Relaxed structures from a DFT study of an O vacancy near the interface of monoclinic HfO2(001) on amorphous SiO2

They can include metastable forms and reference structures, such as a clean host or a free molecule. Learned potentials proposed many of the starting structures, and made any amorphous part.

A periodic cell (Hf50O177Si39, charge -1, net moment 1 μB), relaxed in r2SCAN:
266
Lattice="11.4649 0 0 0.1224 11.5557 0 0 0 26.6217" pbc="T T T"
O 0.547 4.117 0.002
O 2.87 8.603 0.045
O 10.489 1.867 0.097
O 7.946 8.888 0.125
O 1.088 6.756 0.175
O 6.207 4.207 0.312
O 3.673 11.207 0.341
O 7.468 0.385 0.543
O 9.681 5.364 0.5
O 0.603 9.359 0.496
Hf 5.61 11.416 0.65
O 5.489 7.087 0.689
Hf 3.597 6.829 0.948
Hf 10.027 9.082 0.993
Hf 0.841 2.24 1.157
Hf 7.816 4.537 1.246
Hf 9.101 0.83 1.375
Hf 4.809 3.248 1.452
Hf 2.507 10.173 1.466
Hf 0.151 5.602 1.572
O 1.23 0.356 1.731
Hf 6.834 8.048 1.681
O 8.352 2.744 1.84
O 3.688 4.963 1.796
O 5.888 9.783 1.933
O 10.634 7.388 1.996
O 5.508 1.485 2.42
O 10.142 10.732 2.394
O 0.951 3.802 2.502
O 7.773 6.21 2.456
O 3.337 8.372 2.548
O 10.876 1.783 2.727
O 8.629 8.706 2.737
O 6.344 4.061 2.844
O 1.687 6.311 2.809
O 3.83 10.957 2.952
O 10.333 5.132 3.217
O 8.143 0.579 3.28
O 3.576 2.891 3.261
O 1.262 9.769 3.285
O 5.894 7.587 3.483
Hf 0.251 0.022 3.618
Hf 7.161 2.31 3.701
Hf 2.637 4.655 3.685
Hf 9.515 6.998 3.701
Hf 4.855 9.381 3.774
Hf 3.997 1.08 4.051
Hf 10.89 3.364 4.122
Hf 1.792 7.991 4.091
Hf 8.689 10.337 4.096
Hf 6.337 5.724 4.177
O 1.946 0.838 4.418
O 8.885 3.049 4.518
O 4.344 5.406 4.498
O 6.684 10.036 4.496
O 11.249 7.58 4.56
O 10.571 10.578 5.042
O 5.893 1.334 5.074
O 1.323 3.655 5.09
O 8.239 5.95 5.119
O 3.658 8.268 5.163
O 11.159 1.497 5.346
O 6.622 3.799 5.402
O 2.08 6.09 5.416
O 8.972 8.404 5.386
O 4.417 10.737 5.424
O 3.612 2.062 5.936
O 1.386 8.987 5.929
O 8.306 11.334 5.933
O 10.519 4.409 5.954
O 5.974 6.626 6.062
Hf 1.605 1.754 6.28
Hf 8.51 4.067 6.339
Hf 10.878 8.637 6.334
Hf 6.31 10.973 6.321
Hf 3.938 6.373 6.373
Hf 9.933 0.434 6.7
Hf 5.341 2.764 6.724
Hf 3.127 9.667 6.748
Hf 0.789 5.08 6.769
Hf 7.725 7.362 6.789
O 8.993 2.252 7.146
O 6.749 9.14 7.134
O 2.151 11.46 7.053
O 4.384 4.55 7.152
O 11.331 6.871 7.239
O 10.899 10.293 7.648
O 6.23 1.064 7.685
O 1.668 3.374 7.714
O 8.594 5.667 7.774
O 4.021 7.972 7.777
O 0.117 1.306 7.962
O 7.035 3.638 8.005
O 2.458 5.937 8.048
O 9.369 8.206 8.049
O 4.805 10.527 7.974
O 8.837 0.087 8.528
O 2.019 9.31 8.523
O 4.296 2.443 8.563
O 11.165 4.716 8.627
O 6.68 7.039 8.695
Hf 7.926 1.879 8.903
Hf 1.101 11.123 8.879
Hf 3.331 4.22 8.97
Hf 5.683 8.813 8.955
Hf 10.246 6.523 9.067
Hf 4.721 0.606 9.296
Hf 0.178 2.907 9.368
Hf 7.113 5.212 9.428
Hf 9.391 9.844 9.356
Hf 2.505 7.566 9.451
O 2.722 0.252 9.687
O 7.409 9.532 9.753
O 9.656 2.439 9.876
O 5.104 4.901 9.864
O 0.542 7.111 9.93
O 11.269 10.129 10.212
O 6.607 0.836 10.268
O 2.038 3.175 10.313
O 8.972 5.383 10.407
O 4.435 7.735 10.404
O 7.342 3.292 10.541
O 5.153 10.229 10.541
O 0.474 0.995 10.56
O 2.833 5.604 10.644
O 9.701 7.911 10.747
O 4.33 1.612 11.096
O 2.116 8.849 11.123
O 8.98 10.956 11.154
O 11.267 3.877 11.265
Hf 2.327 1.208 11.537
O 6.721 6.118 11.519
Hf 9.226 3.623 11.581
Hf 4.717 5.925 11.624
Hf 7.073 10.45 11.623
Hf 0.119 8.252 11.718
Hf 6.147 2.191 11.799
Hf 10.766 11.533 11.834
Hf 3.856 9.472 11.912
Hf 1.568 4.589 12.033
Hf 8.414 7.012 12.372
O 7.547 8.753 12.4
O 3.034 11.151 12.387
O 5.019 3.849 12.487
O 1.466 6.888 12.591
O 11.022 9.837 12.728
O 9.653 1.654 12.8
O 7.22 0.664 12.893
O 2.547 2.888 12.862
O 4.017 7.725 13.019
O 7.619 3.071 13.058
O 9.371 4.927 13.081
O 5.464 10.497 13.114
O 0.691 0.653 13.174
O 10.477 7.072 13.207
O 3.3 5.398 13.271
Si 4.011 3.099 13.544
O 4.782 1.591 13.633
Si 8.264 1.704 13.648
Si 2.729 6.887 13.597
O 0.498 4.786 13.671
Si 10.596 5.571 13.938
Si 5.03 0.041 14.26
O 7.988 6.841 14.342
O 1.613 9.813 14.283
Si 0.828 11.272 14.481
O 3.921 3.55 15.049
O 2.326 7.392 15.088
O 3.935 11.032 15.126
O 10.791 10.993 15.088
O 8.225 1.669 15.274
O 6.149 0.241 15.4
O 8.958 9.031 15.387
O 10.371 5.337 15.53
Si 1.612 8.778 15.544
O 1.515 0.402 15.734
Si 8.179 7.626 15.717
O 11.523 8.589 15.925
Si 10.315 9.689 15.938
Si 6.911 1.383 16.23
Si 2.891 11.113 16.338
O 6.03 2.748 16.426
O 6.75 7.893 16.411
Si 4.638 3.595 16.479
O 2.42 9.588 16.711
O 4.803 5.167 16.803
O 8.992 6.885 16.945
Si 10.199 5.819 17.058
O 3.561 2.966 17.492
O 10.05 10.125 17.453
O 3.39 0.313 17.616
O 0.107 6.514 17.562
O 7.225 0.773 17.693
O 4.552 7.704 17.666
Si 6.066 8.31 17.798
Si 4.175 6.144 17.94
O 6.283 9.9 17.918
O 2.589 5.965 18.095
O 9.927 4.658 18.201
Si 3.067 1.72 18.369
O 1.478 1.797 18.616
Si 7.018 11.097 18.723
Si 1.157 6.279 18.757
Si 10.014 10.516 19
O 10.743 0.316 19.173
O 6.632 7.659 19.19
O 4.907 5.667 19.299
O 8.443 10.688 19.397
Si 0.323 1.421 19.694
O 3.935 1.788 19.716
Si 10.634 4.309 19.653
O 0.615 5.05 19.662
O 1.248 7.595 19.666
O 10.894 2.741 19.913
O 10.719 9.361 19.892
O 5.947 11.478 19.862
Si 6.103 6.412 20.083
O 7.331 5.409 20.332
O 1.82 9.995 20.396
Si 0.675 8.843 20.485
Si 4.779 0.82 20.694
O 9.747 4.804 20.918
O 1.091 0.862 21.016
O 5.45 6.816 21.521
Si 2.157 11.165 21.477
O 3.752 11.498 21.461
O 5.731 1.704 21.635
Si 8.282 4.967 21.567
O 0.465 8.455 22.047
O 5.197 4.198 22.052
O 7.707 3.552 22.171
Si 6.201 2.993 22.474
Si 5.006 5.707 22.623
O 8.251 6.154 22.693
O 1.729 10.546 22.942
O 3.504 5.832 23.14
Si 0.713 9.318 23.395
Si 2.072 1.522 23.942
O 5.971 5.85 23.913
O 10.797 9.925 23.929
O 6.048 2.534 24.023
Si 7.38 6.608 24.01
O 10.009 0.79 24.309
O 1.625 4.598 24.269
O 7.131 8.176 24.252
O 3.627 1.337 24.377
O 10.857 3.21 24.423
O 8.29 10.409 24.474
Si 3.122 5.136 24.567
O 1.294 8.399 24.578
O 10.766 5.715 24.741
Si 9.793 10.829 24.8
O 3.992 3.821 24.941
Si 4.729 2.391 24.958
Si 0.24 4.452 25.041
Si 10.924 1.787 25.15
O 8.162 6.051 25.316
Si 7.288 9.43 25.297
O 1.091 1.448 25.375
O 3.347 6.145 25.745
O 5.956 10.208 25.692
Si 9.697 6.324 25.779
O 10.107 7.844 25.985
Si 1.354 8.232 26.189
O 9.986 10.812 26.408
O 5.064 1.896 26.456

A periodic cell (Hf50O177Si39), relaxed in r2SCAN:
266
Lattice="11.4649 0 0 0.1224 11.5557 0 0 0 26.6217" pbc="T T T"
O 0.578 4.108 0.003
O 10.374 1.926 0.114
O 2.863 8.629 0.051
O 7.944 8.875 0.123
O 1.091 6.787 0.196
O 6.372 4.226 0.31
O 3.639 11.24 0.317
O 7.394 0.433 0.511
O 9.726 5.383 0.461
O 0.6 9.391 0.499
O 5.45 7.078 0.706
Hf 5.569 11.399 0.683
Hf 3.554 6.832 0.949
Hf 10.024 9.084 1
Hf 0.656 2.211 1.187
Hf 7.955 4.54 1.288
Hf 9.023 0.796 1.377
Hf 4.991 3.326 1.484
Hf 2.503 10.179 1.461
Hf 0.163 5.617 1.569
O 1.256 0.415 1.726
O 3.697 4.904 1.71
Hf 6.826 8.024 1.666
O 8.37 2.72 1.886
O 5.896 9.77 1.93
O 10.649 7.392 2.001
O 5.557 1.518 2.449
O 10.141 10.729 2.398
O 0.926 3.776 2.481
O 7.789 6.217 2.456
O 3.327 8.383 2.542
O 10.824 1.776 2.701
O 8.628 8.698 2.735
O 1.739 6.278 2.787
O 6.396 4.06 2.865
O 3.874 10.975 2.907
O 3.486 2.818 3.074
O 10.307 5.117 3.178
O 8.116 0.543 3.276
O 1.273 9.784 3.277
O 5.891 7.579 3.478
Hf 0.246 0.009 3.636
Hf 7.181 2.288 3.742
Hf 2.648 4.608 3.658
Hf 9.517 7.004 3.708
Hf 4.863 9.378 3.774
Hf 4.001 1.09 4.025
Hf 10.883 3.377 4.144
Hf 1.803 7.983 4.096
Hf 8.691 10.314 4.112
Hf 6.347 5.734 4.194
O 1.952 0.814 4.408
O 8.903 3.027 4.543
O 4.351 5.346 4.471
O 6.687 10.016 4.5
O 11.264 7.563 4.554
O 10.58 10.577 5.041
O 5.886 1.325 5.082
O 1.33 3.658 5.061
O 8.247 5.95 5.119
O 3.666 8.259 5.151
O 11.169 1.496 5.326
O 6.64 3.789 5.412
O 2.091 6.09 5.401
O 8.987 8.402 5.382
O 4.415 10.735 5.406
O 3.609 2.123 5.863
O 10.527 4.423 5.936
O 1.393 8.99 5.911
O 8.307 11.335 5.928
O 5.972 6.622 6.051
Hf 1.615 1.748 6.273
Hf 10.89 8.628 6.342
Hf 6.308 10.966 6.326
Hf 8.513 4.062 6.362
Hf 3.936 6.362 6.373
Hf 9.935 0.431 6.71
Hf 5.342 2.76 6.729
Hf 3.135 9.663 6.748
Hf 0.802 5.084 6.772
Hf 7.73 7.358 6.801
O 2.176 11.468 7.048
O 6.755 9.133 7.129
O 9.009 2.253 7.155
O 4.401 4.552 7.154
O 11.347 6.872 7.24
O 10.906 10.285 7.639
O 6.231 1.058 7.682
O 1.67 3.369 7.692
O 8.599 5.661 7.774
O 4.024 7.96 7.764
O 0.124 1.297 7.949
O 7.04 3.628 8.01
O 2.463 5.926 8.039
O 9.375 8.197 8.041
O 4.809 10.516 7.965
O 8.843 0.08 8.521
O 4.274 2.424 8.533
O 2.021 9.305 8.509
O 11.168 4.71 8.614
O 6.683 7.03 8.686
Hf 7.93 1.872 8.915
Hf 1.107 11.12 8.88
Hf 3.336 4.214 8.973
Hf 5.686 8.806 8.959
Hf 10.25 6.517 9.076
Hf 4.722 0.599 9.299
Hf 0.178 2.902 9.367
Hf 7.115 5.206 9.443
Hf 9.395 9.835 9.362
Hf 2.508 7.563 9.456
O 2.726 0.24 9.686
O 7.411 9.525 9.747
O 9.661 2.429 9.877
O 5.106 4.881 9.866
O 0.548 7.098 9.93
O 11.276 10.129 10.204
O 6.608 0.833 10.267
O 2.04 3.174 10.299
O 8.98 5.376 10.406
O 4.441 7.73 10.394
O 7.351 3.285 10.546
O 5.156 10.226 10.536
O 0.479 0.992 10.552
O 2.84 5.602 10.64
O 9.708 7.911 10.735
O 4.331 1.62 11.08
O 2.123 8.842 11.115
O 8.984 10.951 11.147
O 11.271 3.871 11.258
Hf 2.329 1.205 11.538
O 6.724 6.109 11.509
Hf 9.232 3.613 11.593
Hf 4.718 5.914 11.632
Hf 7.077 10.448 11.624
Hf 0.124 8.245 11.721
Hf 6.149 2.187 11.806
Hf 10.771 11.532 11.834
Hf 3.864 9.467 11.913
Hf 1.568 4.588 12.035
Hf 8.415 7.006 12.38
O 7.548 8.747 12.391
O 3.041 11.146 12.376
O 5.023 3.849 12.492
O 1.471 6.881 12.589
O 11.022 9.831 12.717
O 9.656 1.652 12.799
O 7.227 0.658 12.891
O 2.551 2.887 12.853
O 4.023 7.71 13.008
O 7.622 3.065 13.061
O 9.373 4.922 13.085
O 5.467 10.495 13.111
O 0.699 0.647 13.166
O 10.478 7.067 13.197
O 3.3 5.389 13.274
Si 4.011 3.097 13.547
O 4.785 1.587 13.618
Si 2.733 6.881 13.6
Si 8.268 1.697 13.654
O 0.496 4.78 13.667
Si 10.599 5.57 13.943
Si 5.033 0.039 14.259
O 7.985 6.84 14.339
O 1.617 9.812 14.276
Si 0.834 11.272 14.48
O 3.912 3.529 15.056
O 2.332 7.394 15.086
O 3.933 11.034 15.117
O 10.793 10.991 15.073
O 8.228 1.662 15.278
O 6.149 0.243 15.397
O 8.964 9.024 15.382
O 10.385 5.352 15.535
Si 1.618 8.78 15.543
O 1.517 0.402 15.733
Si 8.174 7.626 15.718
O 11.528 8.591 15.921
Si 10.318 9.689 15.932
Si 6.91 1.383 16.235
Si 2.896 11.117 16.338
O 6.035 2.751 16.422
O 6.743 7.905 16.399
Si 4.64 3.594 16.483
O 2.425 9.591 16.708
O 4.791 5.171 16.79
O 8.975 6.876 16.945
Si 10.193 5.823 17.066
O 10.051 10.137 17.442
O 3.575 2.971 17.51
O 3.402 0.317 17.611
O 0.086 6.533 17.588
O 7.216 0.769 17.697
O 4.548 7.702 17.667
Si 6.065 8.302 17.797
Si 4.16 6.142 17.933
O 6.283 9.89 17.938
O 2.574 5.97 18.087
O 9.924 4.65 18.197
Si 3.081 1.718 18.377
O 1.491 1.791 18.624
Si 7.022 11.092 18.731
Si 1.148 6.277 18.769
Si 10.02 10.512 18.993
O 10.764 0.3 19.183
O 6.64 7.625 19.174
O 4.887 5.654 19.292
O 8.452 10.689 19.396
Si 10.629 4.296 19.649
Si 0.335 1.415 19.698
O 3.947 1.777 19.728
O 0.608 5.041 19.665
O 1.252 7.577 19.702
O 10.897 2.73 19.912
O 10.72 9.344 19.874
O 5.962 11.475 19.882
Si 6.098 6.385 20.065
O 7.307 5.359 20.321
O 1.817 9.987 20.403
Si 0.667 8.838 20.489
Si 4.788 0.812 20.709
O 9.732 4.777 20.915
O 1.108 0.867 21.026
O 5.458 6.799 21.509
Si 2.163 11.159 21.473
O 3.756 11.495 21.48
Si 8.268 4.951 21.558
O 5.729 1.69 21.67
O 5.173 4.181 22.084
O 0.432 8.483 22.059
O 7.69 3.556 22.215
Si 6.186 2.984 22.506
Si 5.01 5.705 22.619
O 8.242 6.17 22.655
O 1.73 10.56 22.949
O 3.507 5.852 23.136
Si 0.7 9.346 23.398
O 5.98 5.854 23.908
Si 1.986 1.531 23.985
Si 7.387 6.622 23.979
O 10.801 9.974 23.96
O 6.011 2.527 24.063
O 7.112 8.185 24.247
O 9.951 0.823 24.337
O 1.655 4.549 24.268
O 3.543 1.436 24.424
O 10.819 3.249 24.441
O 8.268 10.415 24.49
Si 3.124 5.176 24.564
O 1.281 8.42 24.58
O 10.842 5.757 24.737
Si 9.765 10.85 24.815
Si 4.69 2.447 24.994
O 4.023 3.906 25.018
Si 0.265 4.46 25.039
Si 10.854 1.829 25.166
O 8.213 6.082 25.265
Si 7.267 9.426 25.302
O 1.016 1.49 25.467
O 3.296 6.218 25.723
Si 9.734 6.357 25.739
O 5.937 10.195 25.728
O 10.136 7.873 25.979
Si 1.346 8.261 26.185
O 9.948 10.841 26.432
O 4.954 1.969 26.523

A periodic cell (Hf50O177Si39, charge +1, net moment 1 μB), relaxed in r2SCAN:
266
Lattice="11.4649 0 0 0.1224 11.5557 0 0 0 26.6217" pbc="T T T"
O 0.593 4.044 0.016
O 3.349 11.308 0.006
O 10.516 1.8 0.055
O 2.838 8.655 0.078
O 7.912 8.832 0.103
O 1.135 6.748 0.168
O 6.304 4.172 0.265
O 9.707 5.303 0.514
O 0.556 9.342 0.489
O 7.342 0.338 0.597
Hf 5.583 11.41 0.747
O 5.425 7.027 0.761
Hf 3.515 6.8 0.939
Hf 9.976 9.025 0.95
Hf 0.686 2.24 1.238
Hf 7.888 4.511 1.247
Hf 9.062 0.767 1.351
Hf 4.939 3.316 1.458
Hf 2.381 10.098 1.532
Hf 0.149 5.608 1.564
O 1.233 0.378 1.741
O 3.644 4.877 1.68
Hf 6.826 7.973 1.667
O 8.367 2.69 1.803
O 5.902 9.736 1.896
O 10.645 7.37 1.985
O 5.541 1.5 2.403
O 10.136 10.703 2.354
O 0.9 3.789 2.517
O 7.773 6.182 2.451
O 3.296 8.396 2.547
O 3.925 11.02 2.65
O 10.799 1.759 2.707
O 8.624 8.676 2.708
O 6.371 4.035 2.825
O 1.742 6.276 2.77
O 3.466 2.808 3.068
O 10.326 5.128 3.204
O 1.253 9.762 3.248
O 8.147 0.547 3.252
O 5.894 7.588 3.493
Hf 0.214 0.02 3.645
Hf 7.183 2.277 3.713
Hf 2.633 4.605 3.666
Hf 9.514 6.992 3.707
Hf 4.857 9.369 3.726
Hf 3.988 1.077 3.996
Hf 1.796 7.943 4.124
Hf 8.681 10.299 4.09
Hf 10.868 3.382 4.16
Hf 6.343 5.713 4.191
O 1.955 0.773 4.379
O 4.343 5.347 4.444
O 6.67 10.032 4.45
O 8.884 3.037 4.511
O 11.255 7.56 4.545
O 5.879 1.323 5.032
O 10.564 10.571 5.018
O 1.329 3.653 5.066
O 8.243 5.946 5.11
O 3.67 8.258 5.136
O 11.174 1.483 5.31
O 4.376 10.747 5.296
O 6.628 3.789 5.382
O 2.084 6.093 5.385
O 8.976 8.402 5.36
O 3.606 2.108 5.827
O 10.517 4.403 5.944
O 1.381 8.991 5.891
O 8.292 11.319 5.904
O 5.968 6.599 6.041
Hf 1.612 1.744 6.269
Hf 10.873 8.624 6.34
Hf 6.291 10.969 6.288
Hf 8.495 4.064 6.361
Hf 3.936 6.36 6.372
Hf 9.918 0.428 6.705
Hf 5.332 2.76 6.713
Hf 3.125 9.663 6.732
Hf 0.795 5.077 6.784
Hf 7.721 7.358 6.795
O 2.172 11.465 7.022
O 8.993 2.249 7.127
O 4.39 4.546 7.131
O 6.734 9.132 7.086
O 11.341 6.869 7.224
O 6.222 1.054 7.644
O 10.898 10.283 7.618
O 1.667 3.356 7.683
O 4.018 7.958 7.745
O 8.592 5.658 7.764
O 0.116 1.294 7.929
O 4.793 10.524 7.905
O 7.03 3.629 7.991
O 2.46 5.92 8.024
O 9.367 8.197 8.021
O 8.839 0.085 8.501
O 4.27 2.425 8.507
O 2.019 9.304 8.482
O 11.171 4.713 8.606
O 6.68 7.039 8.671
Hf 7.925 1.877 8.908
Hf 5.678 8.812 8.937
Hf 1.102 11.121 8.87
Hf 3.335 4.214 8.974
Hf 10.243 6.519 9.074
Hf 4.713 0.601 9.279
Hf 0.171 2.898 9.367
Hf 7.111 5.212 9.446
Hf 9.391 9.836 9.354
Hf 2.504 7.563 9.453
O 2.718 0.251 9.656
O 7.402 9.538 9.714
O 9.65 2.439 9.861
O 5.105 4.885 9.856
O 0.543 7.1 9.913
O 6.601 0.845 10.242
O 11.273 10.137 10.184
O 2.035 3.181 10.285
O 8.982 5.379 10.394
O 4.444 7.738 10.377
O 0.473 0.997 10.533
O 7.347 3.295 10.534
O 5.145 10.237 10.497
O 2.842 5.607 10.63
O 9.703 7.921 10.718
O 4.327 1.629 11.053
O 2.122 8.842 11.094
O 8.979 10.96 11.123
O 11.265 3.868 11.252
Hf 2.323 1.214 11.526
O 6.725 6.114 11.509
Hf 9.227 3.623 11.599
Hf 4.715 5.916 11.636
Hf 7.07 10.463 11.599
Hf 0.123 8.247 11.711
Hf 6.14 2.197 11.796
Hf 10.765 11.541 11.827
Hf 3.868 9.468 11.895
Hf 1.56 4.597 12.038
O 3.036 11.145 12.337
Hf 8.418 7.029 12.391
O 7.536 8.762 12.363
O 5.017 3.857 12.488
O 1.473 6.876 12.566
O 11.01 9.835 12.692
O 9.649 1.659 12.789
O 2.549 2.893 12.838
O 7.222 0.666 12.869
O 7.617 3.07 13.049
O 4.016 7.71 12.993
O 0.713 0.662 13.135
O 9.362 4.937 13.093
O 5.463 10.506 13.077
O 10.489 7.073 13.176
O 3.294 5.394 13.274
Si 4.004 3.101 13.546
O 4.784 1.592 13.597
Si 8.26 1.701 13.648
Si 2.723 6.888 13.593
O 0.482 4.784 13.661
Si 10.593 5.585 13.953
Si 5.035 0.042 14.24
O 1.604 9.829 14.258
O 8.066 6.93 14.36
Si 0.845 11.301 14.462
O 10.791 11.044 15.024
O 3.888 3.515 15.058
O 2.296 7.41 15.066
O 3.928 11.033 15.081
O 8.212 1.667 15.27
O 6.148 0.237 15.379
Si 1.599 8.805 15.533
O 8.945 9.137 15.506
O 10.403 5.39 15.552
O 1.53 0.42 15.715
Si 8.22 7.688 15.762
O 11.509 8.657 15.933
Si 10.335 9.796 15.972
Si 6.895 1.378 16.231
Si 2.907 11.125 16.317
O 6.006 2.736 16.416
O 6.762 7.872 16.415
Si 4.613 3.582 16.489
O 2.433 9.601 16.686
O 4.783 5.157 16.787
O 9.046 6.945 16.974
Si 10.252 5.879 17.089
O 3.546 2.966 17.522
O 10.2 10.359 17.463
O 3.429 0.319 17.582
O 0.167 6.573 17.574
O 7.198 0.773 17.697
O 4.572 7.696 17.682
Si 6.083 8.305 17.801
Si 4.2 6.133 17.95
O 6.3 9.894 17.907
O 2.621 5.962 18.147
O 9.981 4.735 18.253
Si 3.094 1.693 18.388
O 1.516 1.713 18.699
Si 7.028 11.085 18.726
Si 1.204 6.365 18.79
Si 10.057 10.593 19.04
O 6.675 7.659 19.186
O 4.975 5.644 19.283
O 10.748 0.372 19.431
O 8.467 10.691 19.374
O 1.358 7.719 19.642
O 3.992 1.746 19.717
Si 10.681 4.395 19.712
Si 0.38 1.479 19.835
O 0.622 5.204 19.756
O 10.746 9.368 19.853
O 5.965 11.414 19.895
O 11.003 2.84 19.964
Si 6.153 6.41 20.07
O 7.373 5.411 20.369
O 1.798 10.145 20.434
Si 0.716 8.928 20.469
Si 4.819 0.791 20.715
O 9.771 4.818 20.994
O 1.17 1.022 21.201
O 5.491 6.811 21.511
O 5.807 1.685 21.62
Si 8.302 4.983 21.62
Si 2.18 11.252 21.566
O 3.786 11.54 21.556
O 5.165 4.171 22.015
O 0.491 8.517 22.029
O 7.695 3.587 22.256
Si 6.188 2.992 22.462
Si 5.016 5.688 22.572
O 8.262 6.172 22.757
O 1.698 10.62 23.006
O 3.521 5.869 23.09
Si 0.692 9.374 23.382
O 5.96 5.761 23.894
O 10.728 9.889 23.928
O 5.932 2.514 24.012
Si 7.332 6.57 24.043
O 9.876 0.754 24.31
O 1.621 4.802 24.293
O 6.985 8.123 24.31
O 11.299 2.92 24.387
O 3.432 1.41 24.504
Si 3.139 5.247 24.537
O 8.171 10.358 24.465
O 1.276 8.439 24.571
O 10.629 5.417 24.734
Si 9.682 10.774 24.76
Si 4.632 2.465 24.948
O 3.948 3.907 24.995
Si 0.311 4.327 25.029
Si 11.007 1.535 25.111
O 0.953 0.7 25.335
Si 7.179 9.391 25.313
O 8.11 6.037 25.377
Si 2.522 0.897 25.742
O 3.411 6.289 25.686
Si 9.678 6.216 25.752
O 5.87 10.199 25.782
O 10.139 7.724 25.969
Si 1.338 8.239 26.161
O 9.87 10.772 26.385
O 4.904 1.927 26.486
